Relaxed structures from a DFT study of S on O's site next to interstitial N in HfO2 (P21/c); on the O site with 3 Hf at 2.04 to 2.14 Å

They can include metastable forms, forms that only their symmetry keeps from distorting, and reference structures, such as a clean host or a free molecule. Many lattices were held, and may come from another functional. Learned potentials proposed many of the starting structures, and made any amorphous part.

A supercell with the defect (48 Hf, 1 N, 95 O and 1 S atoms, charge -3), relaxed in r2SCAN:
145
Lattice="-4.2489 10.3633 -5.2169 4.2489 10.3633 5.2169 11.0918 -5.1816 -5.2374" pbc="T T T"
O 6.666 3.794 -7.821
O 5.896 6.737 -7.789
O 6.658 9.142 -7.701
O 8.522 0.918 -7.085
S 8.427 6.034 -7.074
O 8.508 11.277 -7.053
O 3.353 6.011 -6.997
Hf 5.177 5.023 -6.823
Hf 5.028 10.182 -6.754
Hf 7.338 2.401 -6.332
Hf 2.174 7.546 -6.342
Hf 7.114 7.748 -6.225
O 9.008 -1.715 -6.053
O 3.956 3.48 -6.083
O 3.911 8.626 -6.033
O 9.056 3.449 -5.861
O 8.955 8.769 -5.947
O 10.898 -4.002 -5.356
O 5.752 1.287 -5.358
N -1.537 9.321 -5.389
O 0.642 11.589 -5.352
O 10.865 1.222 -5.317
O 0.62 6.411 -5.335
O 10.879 6.398 -5.296
O 5.68 6.467 -5.251
O 5.711 11.641 -5.338
O 10.796 11.554 -5.295
O 6.262 3.959 -5.151
O 1.134 9.056 -5.134
O 6.136 9.186 -5.053
O -2.087 11.991 -4.548
O 8.046 1.698 -4.405
O 2.89 6.931 -4.39
O 2.937 12.08 -4.423
O 8.012 12.088 -4.404
O 7.982 7.012 -4.329
Hf 4.671 2.837 -4.175
Hf 9.77 13.134 -4.159
Hf 9.776 -2.393 -4.126
Hf 9.742 2.795 -4.073
Hf -0.405 7.994 -4.125
Hf 4.605 7.975 -4.104
Hf 9.744 8.022 -4.132
Hf -2.902 10.172 -4.104
Hf -0.47 13.128 -4.147
Hf 4.649 13.17 -4.149
Hf 11.988 10.61 -3.764
Hf 6.822 0.201 -3.714
Hf 11.996 0.203 -3.695
Hf 1.753 5.383 -3.709
Hf 6.874 5.426 -3.708
Hf 11.989 5.409 -3.662
Hf 1.763 10.571 -3.743
Hf 6.858 10.602 -3.662
Hf 6.888 15.762 -3.703
O 3.477 14.676 -3.454
O 8.593 -0.861 -3.434
O 8.59 4.341 -3.4
O 3.505 4.352 -3.444
O 3.492 9.525 -3.428
O 8.575 9.519 -3.377
O 8.604 14.683 -3.442
O -1.65 9.019 -2.95
O 10.417 1.339 -2.704
O 5.319 1.387 -2.746
O 0.216 6.479 -2.684
O 5.289 6.525 -2.699
O 10.397 6.526 -2.71
O 0.204 11.616 -2.731
O 5.296 11.703 -2.727
O 10.422 11.67 -2.721
O 5.346 16.822 -2.731
O 5.866 -1.315 -2.518
O 0.682 3.854 -2.507
O 5.802 3.87 -2.519
O 10.888 3.862 -2.481
O 0.826 8.98 -2.497
O 5.782 9.027 -2.492
O 10.898 9.036 -2.518
O 0.648 14.15 -2.505
O 5.78 14.203 -2.522
O 2.52 0.964 -1.953
O 7.6 0.881 -1.816
O 2.53 6.024 -1.812
O 7.582 6.018 -1.782
O 12.729 6.066 -1.814
O 2.496 11.209 -1.806
O 7.595 11.221 -1.758
O 2.395 16.207 -1.77
Hf 4.099 -0.311 -1.577
Hf -0.897 4.955 -1.521
Hf 4.24 4.951 -1.528
Hf 9.319 4.981 -1.497
Hf 4.223 10.148 -1.527
Hf 9.328 10.13 -1.491
Hf 4.205 15.328 -1.543
Hf -0.866 15.355 -1.498
Hf -0.675 9.971 -1.405
Hf 1.683 18.081 -1.192
Hf 1.313 2.358 -1.116
Hf 6.403 2.362 -1.113
Hf 11.539 2.376 -1.092
Hf 1.38 7.479 -1.062
Hf 6.436 7.551 -1.093
Hf 11.514 7.572 -1.076
Hf 1.325 12.713 -1.085
Hf 6.469 12.796 -1.109
O 8.151 3.445 -0.828
O 3.035 3.477 -0.81
O 13.194 3.499 -0.814
O 3.073 8.618 -0.812
O 8.169 8.572 -0.832
O 3.068 13.757 -0.839
O 4.85 6.416 -0.12
O 9.962 6.443 -0.096
O 4.881 11.624 -0.14
O 0.15 19.311 -0.026
O 0.256 3.89 0.125
O 5.351 3.893 0.103
O 10.456 3.929 0.109
O 5.371 9.104 0.085
O 10.464 9.109 0.095
O 0.269 14.245 0.109
O 5.345 14.298 0.091
O 0.331 9.034 0.187
O 2.162 17.195 0.677
O 2.118 6.86 0.803
O 7.12 6.881 0.806
O 12.295 6.906 0.78
O 2.089 12.059 0.808
O 7.129 12.262 0.788
Hf 3.829 7.983 1.094
Hf 3.786 13.171 1.076
Hf 8.779 8.002 1.207
Hf 6.033 10.645 1.433
Hf 5.97 5.36 1.528
O 7.886 9.837 1.47
O 2.596 4.264 1.817
O 2.604 9.462 1.811
O 2.611 14.664 1.792
O 4.443 6.528 2.474
O 4.404 11.716 2.474
O 4.979 9.096 2.651
O 7.743 8.103 3.12
Hf 3.355 10.121 3.681
